Relaxed structures from a DFT study of these cases:
- Al on In's site with added H near the interface of amorphous Al2O3 on amorphous In3GaZn2O8
- Al on In's site near the interface of amorphous Al2O3 on amorphous In3GaZn2O8

They can include metastable forms and reference structures, such as a clean host or a free molecule. Learned potentials proposed many of the starting structures, and made any amorphous part.

A periodic cell (Al53Ga10In29O158Zn20), relaxed in r2SCAN:
270
Lattice="11 0 0 0 11 0 0 0 26.1985" pbc="T T T"
O 7.542 9.478 0.245
O 0.342 10.074 0.201
In 8.239 3.519 0.405
O 5.54 7.167 0.623
In 2.561 3.743 0.655
Zn 6.939 0.244 0.807
Zn 3.602 0.339 0.774
O 9.227 5.18 1.017
Ga 5.734 5.278 1.054
In 3.464 7.458 1.102
O 1.314 7.736 1.149
In 9.398 9.11 1.086
O 5.98 3.194 1.15
O 3.858 5.219 1.426
In 0.095 6.026 1.424
Zn 0.051 2.395 1.633
O 9.179 2.232 1.707
O 3.278 9.676 1.74
O 3.301 2.03 1.919
Zn 1.341 9.724 1.959
O 1.042 3.957 2.271
O 5.863 0.111 2.427
O 9.465 7.485 2.403
O 0.872 0.778 2.583
O 8.868 10.514 2.581
Zn 8.467 5.724 2.731
In 5.343 2.119 2.796
O 6.532 5.64 2.761
O 3.933 7.266 3.164
Zn 4.141 5.191 3.433
Ga 10.33 0.074 3.544
Ga 2.353 1.533 3.483
Zn 8.88 2.723 3.532
O 0.591 6.495 3.606
O 0.263 9.428 3.642
In 4.29 9.453 3.574
O 7.171 1.967 3.944
O 9.451 4.498 4.023
Ga 10.22 7.721 4.113
O 4.732 3.524 4.204
O 6.163 8.922 4.214
In 7.276 10.7 4.153
O 3.573 0.373 4.287
In 0.666 4.421 4.318
Zn 2.325 7.114 4.306
O 10.053 1.51 4.61
In 6.438 6.889 4.594
O 2.672 5.279 4.837
O 1.791 2.571 4.897
O 8.567 7.126 5.003
O 2.949 8.722 5.223
Zn 1.186 9.494 5.4
In 6.322 2.887 5.628
O 8.889 10.172 5.554
O 6.874 5.003 5.703
O 10.878 8.076 5.895
O 6.364 0.486 5.989
Zn 4.33 0.507 6.067
In 8.985 4.973 6.078
In 3.144 3.894 6.232
O 0.138 4.846 6.304
O 5.13 6.901 6.252
In 9.175 1.049 6.487
Zn 1.191 1.583 6.53
O 4.537 2.384 6.632
O 8.119 2.948 6.774
In 8.931 8.404 6.824
O 1.175 10.653 6.896
Zn 0.415 6.557 7.084
In 3.891 8.257 7.116
Zn 5.854 5.471 7.327
O 10.619 2.063 7.47
O 4.321 10.292 7.629
O 9.385 6.413 7.664
O 2.145 2.806 7.758
O 1.804 7.75 7.878
O 7.167 8.707 7.87
In 6.453 10.741 7.999
O 4.178 4.715 8.107
Ga 0.963 9.459 8.255
O 8.382 0.526 8.389
In 4.015 2.541 8.73
O 10.206 9.127 8.807
O 5.955 1.669 8.949
In 7.771 2.748 8.873
O 6.824 4.865 8.956
In 0.387 2.98 9.124
O 4.392 7.98 9.203
Zn 8.686 5.559 9.261
O 9.439 3.807 9.717
In 6.575 8.062 9.749
Zn 2.313 7.474 9.824
O 1.879 9.61 9.868
In 4.027 10.071 9.927
O 3.32 1.044 10.033
In 4.856 5.224 10.093
In 9.243 0.04 10.211
O 6.161 10.082 10.188
O 10.884 1.248 10.306
Ga 10.175 8.02 10.348
O 1.853 3.688 10.41
O 8.517 7.165 10.406
Zn 1.538 0.413 10.645
O 0.551 6.872 10.609
O 4.657 3.261 10.728
O 7.946 1.647 10.882
Zn 5.944 1.6 10.963
O 3.23 6.297 11.088
O 6.011 6.616 11.21
O 9.761 9.451 11.534
Ga 3.045 2.704 11.591
In 1.451 5.274 11.847
In 9.175 2.953 11.888
Zn 7.857 6.417 12.141
O 3.825 9.498 12.059
O 2.092 1.26 12.317
O 10.8 4.03 12.389
In 4.464 7.448 12.416
O 7.865 4.549 12.531
O 5.237 1.184 12.668
O 2.903 4.043 12.859
Zn 5.57 10.269 13.025
O 9.991 1.379 13.231
O 6.082 8.41 13.342
Ga 9.787 8.955 13.328
Ga 0.795 1.435 13.566
O 8.537 7.577 13.619
In 2.395 9.489 13.606
O 0.535 8.39 13.678
O 0.895 5.657 14.015
O 3.193 7.511 14.009
Al 10.91 4.241 14.116
Ga 5.972 1.871 14.233
Al 7.469 4.224 14.22
O 5.682 3.8 14.296
O 7.758 2.458 14.403
Zn 3.848 4.349 14.404
O 6.527 10.914 14.604
O 1.308 10.977 14.571
O 0.877 2.89 14.694
Al 7.052 7.858 14.704
O 9.49 9.99 14.816
O 9.362 4.569 14.912
Al 0.766 7.117 14.901
In 9.081 1.046 15.166
O 7.206 5.875 15.229
O 3.037 9.406 15.702
O 10.209 7.274 15.84
Al 3.568 7.646 15.832
O 3.997 5.776 15.876
Al 8.962 6.004 15.882
O 5.583 7.677 15.898
O 5.261 1.605 16.035
O 1.869 6.903 16.243
Al 9.725 8.977 16.242
Al 6.198 0.105 16.302
O 2.976 3.53 16.263
O 7.962 8.392 16.331
Al 1.788 10.543 16.262
Al 1.165 2.647 16.447
Al 5.69 5.868 16.411
O 10.335 2.084 16.643
Al 2.324 5.202 16.669
O 7.885 0.329 16.863
O 1.995 1.167 16.894
O 0.25 9.728 16.934
Al 4.507 2.889 16.976
O 0.607 4.314 17.022
O 5.704 4.222 17.224
O 5.479 9.853 17.319
Al 9.732 3.571 17.397
O 8.82 5.149 17.427
Al 6.51 8.307 17.416
O 7.993 2.88 17.831
O 3.833 7.772 17.839
O 6.602 6.452 17.928
Al 7.238 4.459 18.103
O 2.566 10.285 18.211
Al 4.068 9.435 18.3
Al 7.897 1.232 18.369
O 2.515 5.321 18.429
O 4.144 2.102 18.493
Al 2.497 1.168 18.723
Al 0.799 9.646 18.663
O 1.386 2.605 18.852
Al 2.675 6.987 18.921
O 6.415 0.631 19.149
Al 1.077 4.398 19.073
O 10.141 3.52 19.182
O 1.296 8.027 19.155
O 6.837 8.607 19.171
O 10.114 9.12 19.272
O 9.298 0.927 19.407
O 10.995 5.777 19.425
O 0.752 0.232 19.569
Al 10.851 1.889 19.569
Al 7.183 6.867 19.651
O 7.475 4.778 19.848
Al 10.635 7.466 19.898
Al 5.031 1.59 19.974
Al 9.399 5.067 19.972
O 8.889 6.841 20.019
O 4.513 9.398 20.104
Al 6.351 10.036 20.259
Al 9.458 10.383 20.272
O 3.306 0.912 20.416
O 3.389 6.819 20.529
O 5.897 6.439 20.826
O 1.791 4.359 20.906
O 5.888 2.878 20.962
O 7.938 10.248 21.059
O 0.401 1.931 21.303
Al 6.105 4.685 21.302
Al 4.787 7.807 21.267
O 5.535 0.407 21.38
Al 0.929 0.216 21.474
O 2.049 9.843 21.545
Al 3.766 10.511 21.476
O 9.809 4.661 21.64
Al 2.909 5.539 21.635
O 0.119 7.447 21.615
O 10.385 10.425 21.749
O 6.137 8.817 21.932
Al 1.344 3.131 22.094
O 4.331 4.617 22.193
Al 6.474 1.716 22.298
Al 1.666 8.182 22.384
Al 0.084 5.781 22.533
O 3.602 8.295 22.572
Al 7.514 9.6 22.642
O 8.137 2.314 22.69
O 7.149 4.888 22.816
O 1.861 6.338 22.811
O 2.74 2.446 23.003
Al 8.783 4.115 22.981
O 0.615 4.077 23.345
O 3.953 10.932 23.293
O 1 0.438 23.439
Al 10.404 10.006 23.439
Al 4.115 3.441 23.512
O 8.929 8.913 23.468
O 6.994 0.101 23.56
O 5.556 2.42 23.683
O 9.781 5.907 23.771
Al 2.633 0.891 23.882
O 0.704 8.819 23.858
O 4.953 6.433 24.09
Al 6.506 5.769 24.237
Al 4.1 7.909 24.205
Al 8.514 1.515 24.257
Al 5.38 10.805 24.349
Al 9.197 7.395 24.422
O 9.803 0.332 24.568
O 9.313 3.371 24.601
O 7.505 7.121 24.846
O 5.349 9.098 24.808
Al 0.044 3.856 24.975
O 3.979 3.404 25.298
O 2.778 8.056 25.343
Al 0.513 0.613 25.357
O 2.333 0.641 25.561
O 7.432 1.79 25.649
Al 5.658 2.597 25.589
O 6.561 4.608 25.573
Al 0.983 8.416 25.622
O 5.162 0.771 25.826
O 10.221 7.785 25.797
Al 6.507 8.22 25.832
O 0.427 2.333 25.864
O 0.998 4.957 25.976

A periodic cell (Al53Ga10In29O158Zn20, charge -1, net moment 1 μB), relaxed in r2SCAN:
270
Lattice="11 0 0 0 11 0 0 0 26.1985" pbc="T T T"
O 7.549 9.484 0.222
O 0.343 10.075 0.187
In 8.23 3.532 0.405
In 2.561 3.744 0.645
O 5.536 7.173 0.604
Zn 3.606 0.338 0.762
Zn 6.96 0.252 0.802
O 9.223 5.194 1.004
Ga 5.73 5.282 1.044
O 5.975 3.193 1.133
In 3.456 7.459 1.099
O 1.302 7.735 1.139
In 9.399 9.104 1.077
O 3.853 5.223 1.41
In 0.098 6.016 1.425
Zn 0.046 2.404 1.627
O 9.174 2.242 1.701
O 3.269 9.674 1.724
O 3.285 2.029 1.901
Zn 1.331 9.719 1.96
O 1.032 3.974 2.259
O 5.86 0.114 2.401
O 9.45 7.489 2.402
O 0.858 0.781 2.57
O 8.858 10.518 2.564
O 6.526 5.636 2.744
Zn 8.462 5.725 2.729
In 5.334 2.117 2.782
O 3.913 7.261 3.161
Zn 4.124 5.189 3.428
Ga 10.32 0.076 3.535
Ga 2.342 1.533 3.476
Zn 8.868 2.719 3.536
O 0.57 6.497 3.607
O 0.248 9.429 3.643
In 4.269 9.445 3.572
O 7.156 1.963 3.937
O 9.434 4.497 4.024
Ga 10.197 7.722 4.119
In 7.262 10.696 4.146
O 4.711 3.518 4.189
O 6.148 8.918 4.198
O 3.568 0.372 4.268
In 0.641 4.422 4.321
Zn 2.304 7.11 4.313
O 10.034 1.5 4.614
In 6.417 6.882 4.589
O 2.65 5.272 4.829
O 1.766 2.566 4.893
O 8.546 7.118 5.01
O 2.926 8.721 5.225
Zn 1.16 9.489 5.413
In 6.301 2.879 5.623
O 8.859 10.16 5.564
O 6.848 4.994 5.692
O 10.848 8.073 5.904
O 6.359 0.485 5.993
Zn 4.323 0.485 6.051
In 8.956 4.972 6.09
In 3.12 3.884 6.225
O 0.107 4.843 6.315
O 5.121 6.904 6.264
In 9.136 1.04 6.49
Zn 1.16 1.577 6.53
O 4.507 2.362 6.614
O 8.099 2.946 6.776
In 8.891 8.397 6.84
O 1.143 10.648 6.911
Zn 0.373 6.555 7.102
In 3.861 8.249 7.122
Zn 5.849 5.468 7.327
O 10.587 2.045 7.48
O 4.311 10.287 7.625
O 9.343 6.413 7.695
O 2.113 2.805 7.763
O 1.757 7.752 7.894
O 7.144 8.72 7.922
In 6.437 10.741 8.01
O 4.166 4.676 8.088
Ga 0.907 9.46 8.273
O 8.355 0.55 8.42
In 3.993 2.493 8.705
O 10.152 9.142 8.85
In 7.759 2.769 8.881
O 6.812 4.828 8.947
O 5.937 1.662 8.956
In 0.348 3.006 9.107
O 4.354 7.989 9.214
Zn 8.629 5.605 9.323
O 9.425 3.849 9.762
Zn 2.243 7.477 9.827
In 6.531 8.065 9.798
O 1.819 9.614 9.889
In 3.973 10.053 9.902
O 3.275 1.02 10
In 4.799 5.178 10.057
In 9.226 0.076 10.245
O 6.107 10.096 10.277
O 10.859 1.301 10.353
O 1.768 3.754 10.418
Ga 10.112 8.056 10.408
O 8.461 7.193 10.508
Zn 1.506 0.43 10.651
O 0.491 6.908 10.669
O 4.609 3.215 10.753
Zn 5.922 1.56 10.947
O 7.931 1.71 10.923
O 3.158 6.273 11.05
O 5.955 6.516 11.162
Ga 2.948 2.794 11.562
O 9.774 9.502 11.601
In 9.179 3.033 11.901
In 1.367 5.329 11.884
O 3.788 9.462 12.04
O 2.104 1.313 12.31
Zn 7.708 6.583 12.32
In 4.41 7.375 12.36
O 10.798 4.044 12.524
O 5.412 1.042 12.725
O 7.968 4.673 12.705
Zn 5.613 10.144 12.85
O 2.867 4.111 12.852
O 6.13 8.271 13.102
O 10.015 1.453 13.297
Ga 9.82 9.012 13.398
Ga 0.834 1.451 13.592
In 2.406 9.445 13.602
O 0.542 8.375 13.745
O 8.482 7.755 13.773
O 3.232 7.482 14.017
O 0.916 5.663 14.099
Ga 5.896 2.004 14.169
O 5.605 3.837 14.212
Al 7.398 4.208 14.287
Al 10.98 4.218 14.254
Zn 3.768 4.426 14.412
O 7.698 2.435 14.45
O 1.341 10.958 14.547
Al 6.989 8.458 14.686
O 6.519 10.21 14.731
O 0.969 2.861 14.767
O 9.535 10.053 14.893
Al 0.764 7.117 14.988
In 9.19 1.129 15.228
O 9.555 4.445 15.299
O 7.281 5.62 15.407
O 3.091 9.399 15.687
Al 3.619 7.647 15.83
O 5.298 1.501 15.895
O 4.047 5.79 15.887
O 10.219 7.277 15.912
O 5.674 7.686 15.852
Al 8.953 6.022 16.005
Al 1.836 10.526 16.235
Al 6.228 0 16.258
O 3.055 3.528 16.269
O 1.923 6.917 16.283
Al 9.749 8.993 16.301
Al 5.753 5.863 16.39
Al 1.263 2.638 16.538
O 8.016 8.454 16.459
O 10.433 2.071 16.73
Al 2.392 5.208 16.696
O 7.873 0.407 16.793
O 2.108 1.135 16.856
Al 4.579 2.829 16.921
O 0.314 9.725 16.928
O 0.707 4.347 17.022
O 5.728 4.179 17.209
Al 9.796 3.673 17.254
O 5.516 9.844 17.378
Al 6.539 8.279 17.451
O 8.887 5.248 17.618
O 8.055 2.927 17.752
O 3.887 7.763 17.839
O 6.587 6.439 17.946
Al 7.262 4.473 18.096
O 2.612 10.265 18.215
Al 7.929 1.281 18.32
Al 4.105 9.418 18.327
O 4.228 2.022 18.425
O 2.578 5.317 18.45
Al 2.559 1.137 18.693
O 1.457 2.599 18.746
Al 0.847 9.648 18.653
Al 2.709 6.991 18.918
Al 1.103 4.403 19.048
O 6.487 0.65 19.146
O 10.222 3.542 19.105
O 1.334 8.037 19.159
O 6.847 8.585 19.207
O 10.143 9.134 19.242
O 9.326 0.933 19.352
O 0.054 5.805 19.42
O 0.792 0.246 19.519
Al 10.886 1.896 19.464
Al 7.202 6.849 19.674
O 7.47 4.776 19.85
Al 9.432 5.078 19.869
Al 10.656 7.481 19.886
Al 5.083 1.583 19.952
O 8.915 6.85 20.008
O 4.535 9.4 20.118
Al 9.47 10.398 20.239
Al 6.38 10.037 20.256
O 3.343 0.931 20.39
O 3.416 6.829 20.529
O 5.916 6.441 20.849
O 1.819 4.344 20.874
O 5.904 2.874 20.953
O 7.964 10.253 21.051
O 0.431 1.947 21.22
Al 6.123 4.68 21.294
Al 4.808 7.81 21.285
Al 0.947 0.236 21.428
O 5.56 0.405 21.359
O 2.069 9.864 21.519
Al 3.787 10.529 21.461
O 9.818 4.676 21.572
Al 2.922 5.534 21.61
O 0.124 7.482 21.604
O 10.407 10.443 21.71
O 6.155 8.824 21.947
Al 1.344 3.133 22.064
O 4.341 4.613 22.178
Al 6.496 1.714 22.295
Al 1.68 8.194 22.368
Al 0.076 5.794 22.48
O 3.602 8.302 22.574
Al 7.533 9.616 22.638
O 8.157 2.325 22.671
O 7.16 4.888 22.807
O 1.855 6.333 22.77
Al 8.812 4.148 22.944
O 2.739 2.454 22.985
O 0.595 4.073 23.31
O 3.964 10.949 23.272
O 1.002 0.459 23.4
O 8.954 8.933 23.449
Al 10.43 10.031 23.407
O 6.991 0.111 23.541
Al 4.12 3.441 23.495
O 5.565 2.426 23.667
O 9.764 5.916 23.714
O 0.725 8.841 23.841
Al 2.633 0.896 23.859
O 4.961 6.44 24.064
Al 6.514 5.775 24.221
Al 4.102 7.911 24.204
Al 8.552 1.565 24.251
Al 5.386 10.81 24.337
Al 9.201 7.406 24.393
O 9.818 0.351 24.544
O 9.322 3.386 24.581
O 7.508 7.136 24.822
O 5.342 9.106 24.805
Al 0.055 3.852 24.954
O 3.98 3.405 25.279
O 2.773 8.042 25.334
Al 0.518 0.613 25.35
O 2.337 0.63 25.535
O 7.444 1.802 25.631
Al 5.661 2.598 25.574
O 6.561 4.618 25.561
Al 0.981 8.418 25.609
O 5.165 0.778 25.809
O 10.225 7.784 25.768
Al 6.509 8.227 25.821
O 0.431 2.333 25.851
O 0.999 4.957 25.954

A periodic cell (Al53Ga10In29O158Zn20), relaxed in r2SCAN:
270
Lattice="11 0 0 0 11 0 0 0 26.1985" pbc="T T T"
O 7.546 9.482 0.236
O 0.338 10.076 0.2
In 8.249 3.524 0.392
In 2.562 3.747 0.643
O 5.548 7.173 0.625
Zn 6.936 0.245 0.799
Zn 3.6 0.338 0.758
O 9.225 5.184 1.025
Ga 5.737 5.281 1.049
O 5.978 3.196 1.143
In 3.466 7.457 1.099
O 1.312 7.737 1.149
In 9.399 9.108 1.076
O 3.859 5.22 1.42
In 0.093 6.028 1.413
Zn 0.052 2.41 1.623
O 9.182 2.238 1.707
O 3.272 9.678 1.733
O 3.293 2.029 1.91
Zn 1.335 9.718 1.96
O 1.042 3.971 2.267
O 5.861 0.107 2.423
O 9.451 7.492 2.405
O 0.865 0.787 2.576
O 8.862 10.509 2.582
Zn 8.463 5.722 2.737
In 5.34 2.117 2.784
O 6.527 5.637 2.762
O 3.924 7.263 3.166
Zn 4.124 5.182 3.428
Ga 10.33 0.084 3.527
Ga 2.348 1.537 3.478
Zn 8.873 2.717 3.534
O 0.572 6.5 3.609
O 0.254 9.434 3.647
In 4.279 9.451 3.567
O 7.16 1.963 3.942
O 9.438 4.492 4.034
Ga 10.2 7.726 4.117
O 4.711 3.513 4.2
O 6.145 8.924 4.229
In 7.271 10.695 4.153
O 3.562 0.368 4.279
In 0.646 4.428 4.318
Zn 2.309 7.111 4.298
O 10.031 1.492 4.622
In 6.42 6.883 4.588
O 2.656 5.274 4.836
O 1.767 2.567 4.896
O 8.547 7.119 5.011
O 2.927 8.719 5.223
Zn 1.164 9.49 5.412
In 6.307 2.876 5.626
O 8.852 10.159 5.587
O 6.857 4.99 5.694
O 10.847 8.077 5.903
O 6.368 0.492 6
Zn 4.332 0.484 6.051
In 8.962 4.967 6.093
In 3.124 3.873 6.218
O 0.115 4.848 6.312
O 5.119 6.889 6.255
In 9.143 1.038 6.501
Zn 1.154 1.584 6.532
O 4.513 2.36 6.619
O 8.096 2.943 6.783
In 8.896 8.391 6.841
O 1.132 10.654 6.907
Zn 0.378 6.559 7.092
In 3.869 8.243 7.105
Zn 5.849 5.457 7.322
O 10.582 2.077 7.471
O 4.322 10.274 7.609
O 9.345 6.405 7.695
O 2.118 2.802 7.765
O 1.762 7.756 7.88
O 7.144 8.706 7.908
In 6.447 10.735 8.01
O 4.165 4.676 8.082
Ga 0.908 9.464 8.267
O 8.365 0.543 8.429
In 3.996 2.49 8.707
O 10.155 9.132 8.832
In 7.759 2.77 8.887
O 6.809 4.834 8.945
O 5.945 1.666 8.956
In 0.351 3.005 9.115
O 4.366 7.972 9.189
Zn 8.632 5.6 9.328
O 9.419 3.843 9.764
Zn 2.228 7.48 9.816
In 6.533 8.055 9.782
O 1.827 9.602 9.879
In 3.984 10.028 9.89
O 3.307 0.989 9.976
In 4.781 5.186 10.051
O 6.117 10.087 10.231
In 9.236 0.095 10.256
O 10.894 1.274 10.315
O 1.767 3.779 10.412
Ga 10.099 8.062 10.396
O 8.451 7.197 10.496
Zn 1.548 0.434 10.644
O 0.473 6.91 10.648
O 4.594 3.221 10.742
Zn 5.911 1.543 10.941
O 7.932 1.71 10.921
O 3.146 6.29 11.037
O 5.944 6.523 11.145
Ga 2.942 2.842 11.579
O 9.757 9.509 11.583
In 9.151 3.041 11.926
In 1.349 5.352 11.885
O 3.794 9.464 12.031
O 2.113 1.348 12.295
Zn 7.696 6.601 12.324
In 4.406 7.372 12.361
O 10.804 4.023 12.504
O 5.42 1.046 12.72
O 7.959 4.692 12.692
O 2.878 4.164 12.852
Zn 5.589 10.146 12.894
O 6.127 8.265 13.101
O 10.015 1.438 13.271
Ga 9.817 9.031 13.391
Ga 0.834 1.464 13.576
In 2.407 9.448 13.599
O 0.539 8.39 13.723
O 8.482 7.776 13.757
O 3.224 7.484 14.009
O 0.875 5.687 14.061
Ga 5.905 2.023 14.159
O 5.624 3.854 14.207
Al 10.964 4.229 14.237
Al 7.431 4.228 14.295
O 7.714 2.442 14.413
Zn 3.787 4.439 14.42
O 1.351 10.973 14.53
O 0.961 2.876 14.749
Al 6.988 8.456 14.692
O 6.51 10.21 14.73
O 9.535 10.065 14.887
Al 0.754 7.131 14.972
In 9.19 1.136 15.219
O 9.515 4.46 15.245
O 7.274 5.654 15.395
O 3.086 9.405 15.675
Al 3.614 7.654 15.831
O 5.302 1.515 15.881
O 4.046 5.801 15.89
O 10.213 7.29 15.898
O 5.666 7.7 15.854
Al 8.949 6.033 15.996
Al 1.836 10.537 16.229
Al 6.222 0.009 16.256
O 3.052 3.539 16.258
O 1.914 6.917 16.262
Al 9.745 9.004 16.299
Al 5.753 5.877 16.391
Al 1.255 2.648 16.522
O 8.011 8.465 16.451
O 10.425 2.083 16.711
Al 2.384 5.215 16.694
O 7.869 0.418 16.784
O 2.102 1.148 16.846
Al 4.579 2.84 16.913
O 0.313 9.735 16.919
O 0.693 4.353 17.005
O 5.733 4.188 17.2
Al 9.792 3.672 17.272
O 5.512 9.854 17.379
Al 6.537 8.291 17.452
O 8.887 5.248 17.6
O 8.055 2.932 17.756
O 3.876 7.773 17.836
O 6.589 6.448 17.947
Al 7.262 4.481 18.096
O 2.61 10.276 18.203
Al 7.929 1.284 18.318
Al 4.102 9.426 18.329
O 4.229 2.03 18.416
O 2.569 5.325 18.445
Al 0.845 9.653 18.646
Al 2.559 1.147 18.684
O 1.452 2.606 18.743
Al 2.708 6.996 18.922
O 6.487 0.656 19.147
O 10.22 3.546 19.112
Al 1.104 4.407 19.058
O 1.334 8.044 19.158
O 6.847 8.594 19.208
O 10.142 9.138 19.235
O 9.328 0.935 19.348
O 0.052 5.807 19.427
O 0.794 0.248 19.52
Al 10.888 1.899 19.472
Al 7.204 6.858 19.675
O 7.474 4.784 19.85
Al 5.083 1.593 19.945
Al 9.432 5.083 19.885
Al 10.657 7.486 19.888
O 8.916 6.855 20.011
O 4.535 9.407 20.12
Al 9.471 10.4 20.236
Al 6.383 10.046 20.259
O 3.348 0.938 20.382
O 3.419 6.831 20.53
O 1.826 4.345 20.876
O 5.92 6.45 20.855
O 5.9 2.886 20.951
O 7.967 10.257 21.054
O 0.435 1.947 21.225
Al 6.124 4.69 21.299
Al 4.809 7.818 21.285
Al 0.947 0.235 21.426
O 5.563 0.416 21.363
O 2.078 9.871 21.529
Al 3.792 10.542 21.459
O 9.818 4.676 21.584
Al 2.925 5.538 21.615
O 0.128 7.486 21.607
O 10.41 10.44 21.709
O 6.152 8.835 21.954
Al 1.351 3.133 22.066
O 4.344 4.621 22.191
Al 6.49 1.731 22.288
Al 1.684 8.194 22.371
Al 0.08 5.796 22.487
O 3.604 8.294 22.58
Al 7.54 9.616 22.639
O 8.154 2.322 22.674
O 7.163 4.887 22.814
O 1.857 6.334 22.776
Al 8.81 4.134 22.949
O 2.743 2.45 22.99
O 0.604 4.072 23.312
O 3.969 10.949 23.276
O 0.996 0.458 23.41
Al 10.435 10.03 23.406
Al 4.121 3.442 23.5
O 8.959 8.931 23.455
O 7.008 0.113 23.557
O 5.567 2.426 23.674
O 9.779 5.916 23.731
O 0.728 8.84 23.849
Al 2.632 0.889 23.86
O 4.968 6.44 24.096
Al 8.523 1.526 24.244
Al 6.522 5.773 24.23
Al 4.106 7.911 24.209
Al 5.391 10.811 24.338
Al 9.21 7.405 24.399
O 9.814 0.342 24.552
O 9.322 3.383 24.588
O 7.518 7.133 24.833
O 5.346 9.108 24.814
Al 0.056 3.853 24.951
Al 0.513 0.614 25.349
O 3.982 3.404 25.288
O 2.78 8.046 25.344
O 2.334 0.623 25.538
O 7.441 1.798 25.642
Al 5.664 2.6 25.581
O 6.571 4.617 25.573
Al 0.986 8.419 25.614
O 5.168 0.774 25.819
O 10.231 7.778 25.783
Al 6.512 8.222 25.824
O 0.44 2.336 25.855
O 0.998 4.957 25.961
